Relaxed structures: In0.8125Ga0.1875As0.6875P0.3125/In0.5625Al0.3125Ga0.125P on InP(001)

Each layer is strained to the substrate's lattice, and an alloy is one quasirandom cell.

A superlattice of the two layers (Al6As18Ga9In33P30), relaxed in r2SCAN:
96
Lattice="8.3226 0 0 0 8.3226 0 0 0 34.4358" pbc="T T T"
In 4.218 8.305 0.731
In 8.253 8.3 0.672
Ga 4.187 4.188 0.781
In 8.305 4.181 0.776
P 2.186 4.156 2.103
As 2.06 0.019 2.169
As 6.151 4.254 2.292
As 6.253 8.226 2.342
In 2.104 6.192 3.641
In 2.103 2.144 3.691
In 6.232 2.085 3.773
Ga 6.228 6.234 3.753
As 8.259 6.235 5.134
As 4.232 6.251 5.177
As 0.021 2.078 5.288
As 4.149 2.069 5.316
In 4.196 4.204 6.794
In 8.291 4.21 6.771
In 0.014 8.263 6.815
In 4.142 8.275 6.838
As 2.072 4.176 8.287
P 2.079 8.297 8.315
As 6.255 4.27 8.393
As 6.237 8.205 8.418
In 2.06 2.048 9.8
In 6.269 2.094 9.839
In 2.092 6.261 9.832
Ga 6.234 6.216 9.885
P 8.235 6.249 11.189
P 0.008 2.067 11.305
P 4.246 6.15 11.251
As 4.161 2.179 11.372
In 0.023 4.198 12.7
Ga 4.149 4.253 12.72
In 4.195 8.245 12.718
In 8.281 8.281 12.726
P 2.186 4.209 14.082
As 6.153 4.265 14.172
As 2.089 8.304 14.229
As 6.224 8.216 14.338
In 2.14 2.179 15.645
In 6.205 2.129 15.695
In 2.116 6.167 15.712
Ga 6.21 6.186 15.71
As 8.215 6.207 17.109
As 0.015 2.108 17.17
As 4.273 6.134 17.222
As 4.168 2.186 17.304
Ga 4.218 4.181 18.72
In 8.265 4.175 18.736
In 4.209 8.3 18.715
In 8.266 8.302 18.681
P 2.195 4.2 19.979
P 2.069 8.291 20.079
P 6.125 4.169 20.18
P 6.245 8.321 20.265
In 2.118 2.115 21.43
Ga 6.201 2.11 21.483
In 2.119 6.211 21.526
Al 6.207 6.22 21.498
P 8.23 2.195 22.749
P 8.203 6.133 22.808
P 4.25 2.079 22.87
P 4.286 6.246 22.926
Al 4.209 0.022 24.144
In 8.265 0.026 24.128
Al 4.209 4.141 24.13
Al 8.268 4.141 24.115
P 2.076 4.156 25.283
P 2.188 0.001 25.399
P 6.242 4.056 25.43
P 6.122 0.106 25.548
In 2.114 2.115 26.829
Al 6.211 2.117 26.84
In 2.118 6.204 26.827
In 6.212 6.207 26.835
P 8.211 2.07 28.136
P 4.275 2.199 28.243
P 8.318 6.259 28.237
P 4.174 6.131 28.342
In 4.213 0.03 29.641
In 8.267 4.136 29.626
In 8.252 0.033 29.684
Ga 4.211 4.138 29.653
P 2.176 4.125 30.894
P 2.093 0.034 31.028
P 6.142 4.162 31.088
P 6.204 0.01 31.237
Ga 6.195 2.14 32.436
In 2.12 6.197 32.361
Al 6.2 6.197 32.417
In 2.123 2.127 32.455
P 8.203 2.117 33.723
P 8.229 6.201 33.662
P 4.252 6.127 33.802
P 4.279 2.199 33.863
